Relaxed structures: P42/mnm TiO2(100) on I41/amd ZrSiO4(110)

2 cells of TiO2(100) on 1 of ZrSiO4(110), with [011] along [1-1-1]; the film is strained by +1.8% and +1.3% in the plane and −1.7% along its normal. The learned potential PET-MAD placed the film on the substrate, for up to three pairs of terminations. DFT then relaxed up to 6 Å on each side of the interface, with the rest of the substrate held and the rest of the film rigid, and the same atoms of each slab alone.

The interface (64 O, 8 Si, 16 Ti and 8 Zr atoms), relaxed in r2SCAN+rVV10:
96
Lattice="5.5484 0 0 -2.3155 5.0422 0 0 0 50.4" pbc="T T F"
O 4.196 1.093 7.035
O -0.949 3.938 7.021
Si -1.157 2.52 7.823
Zr 0.456 5.04 8.066
O 3.038 2.237 8.766
O 0.185 2.816 8.78
O 1.321 0.418 9.466
O 1.903 4.628 9.476
Si 5.547 0.001 10.323
Zr 1.616 2.522 10.295
O -0.136 1.362 11.183
O 3.372 3.679 11.178
O 2.636 1.364 11.775
O 0.598 3.677 11.778
Si 2.774 0 12.643
Zr -1.158 2.521 12.643
O 4.078 0.438 13.505
O -0.846 4.604 13.505
O 0.312 2.083 14.117
O 2.921 2.959 14.117
Zr 0 0 14.979
Si 1.616 2.521 14.979
O 1.762 1.153 15.84
O 1.471 3.889 15.84
O 4.537 1.153 16.453
O -1.304 3.889 16.453
Zr 2.774 0 17.314
Si -1.158 2.521 17.314
O 3.086 2.083 18.175
O 0.147 2.959 18.175
O 1.304 0.438 18.788
O 1.929 4.604 18.788
Si 0 0 19.649
Zr 1.616 2.521 19.649
O -0.149 1.372 20.504
O 3.377 3.679 20.519
O 2.621 1.376 21.127
O 0.589 3.676 21.111
Si 2.772 0 21.975
Zr -1.152 2.522 21.987
O 4.097 0.425 22.804
O -0.827 4.605 22.865
O 0.353 2.065 23.443
O 2.931 2.957 23.481
Zr 5.527 0.018 24.327
Si 1.632 2.504 24.329
O 1.459 3.884 25.183
O 1.725 1.181 25.273
O 4.296 1.211 25.534
O -1.25 3.937 25.776
Ti 0.434 4.96 26.437
Ti 4.377 2.469 26.879
O 0.381 3.162 27.514
O 3.962 0.531 27.764
O 1.322 0.577 27.918
O 2.989 3.075 27.996
Ti 1.475 2.143 28.864
Ti 2.919 4.804 28.967
O -0.111 1.52 29.796
O 1.525 3.976 29.887
O 2.675 1.477 30.233
O -1.271 4.024 30.25
Ti 4.163 2.196 31.162
Ti 0.231 4.717 31.162
O 4.14 0.556 32.095
O 0.208 3.077 32.095
O 1.362 0.558 32.512
O 2.979 3.079 32.512
Ti 1.389 2.205 33.42
Ti 3.006 4.726 33.42
O -0.112 1.5 34.351
O 1.505 4.022 34.351
O 2.662 1.498 34.764
O -1.27 4.019 34.764
Ti 4.163 2.196 35.672
Ti 0.231 4.717 35.672
O 4.14 0.556 36.604
O 0.208 3.077 36.604
O 1.362 0.558 37.021
O 2.979 3.079 37.021
Ti 1.389 2.205 37.929
Ti 3.006 4.726 37.929
O -0.063 1.48 38.86
O 1.553 4.001 38.86
O 2.701 1.478 39.295
O -1.231 3.999 39.295
Ti 4.16 2.289 40.199
Ti 0.229 4.81 40.199
O 4.227 0.504 41.102
O 0.295 3.025 41.102
O 1.554 0.441 41.606
O 3.17 2.962 41.606
Ti 1.354 2.345 42.415
Ti 2.97 4.866 42.415
O 0.153 1.337 43.385
O 1.77 3.859 43.385

The strained slab of P42/mnm TiO2(100) alone (32 O and 16 Ti atoms), relaxed in r2SCAN+rVV10:
48
Lattice="5.5484 0 0 -2.3155 5.0422 0 0 0 30.72" pbc="T T F"
O 2.921 1.327 6.526
O -1.011 3.848 6.526
Ti 4.121 2.337 7.495
Ti 0.189 4.858 7.495
O 4.307 0.439 8.317
O 0.375 2.96 8.317
O 1.441 0.496 8.814
O 3.057 3.017 8.814
Ti 1.394 2.296 9.71
Ti 3.01 4.817 9.71
O -0.083 1.47 10.621
O 1.534 3.991 10.621
O 2.694 1.471 11.054
O -1.238 3.992 11.053
Ti 4.159 2.197 11.972
Ti 0.227 4.718 11.972
O 4.136 0.557 12.905
O 0.204 3.078 12.905
O 1.358 0.558 13.321
O 2.975 3.08 13.321
Ti 1.385 2.206 14.229
Ti 3.002 4.727 14.229
O -0.116 1.501 15.161
O 1.501 4.022 15.161
O 2.658 1.498 15.573
O -1.274 4.019 15.573
Ti 4.159 2.197 16.481
Ti 0.227 4.718 16.481
O 4.136 0.557 17.414
O 0.204 3.078 17.414
O 1.358 0.558 17.831
O 2.975 3.08 17.831
Ti 1.385 2.206 18.739
Ti 3.002 4.727 18.739
O -0.067 1.481 19.67
O 1.55 4.002 19.67
O 2.697 1.479 20.105
O -1.235 4 20.105
Ti 4.157 2.289 21.009
Ti 0.225 4.811 21.009
O 4.223 0.505 21.912
O 0.291 3.026 21.912
O 1.55 0.441 22.416
O 3.166 2.962 22.416
Ti 1.35 2.346 23.225
Ti 2.966 4.867 23.225
O 0.149 1.338 24.195
O 1.766 3.859 24.195
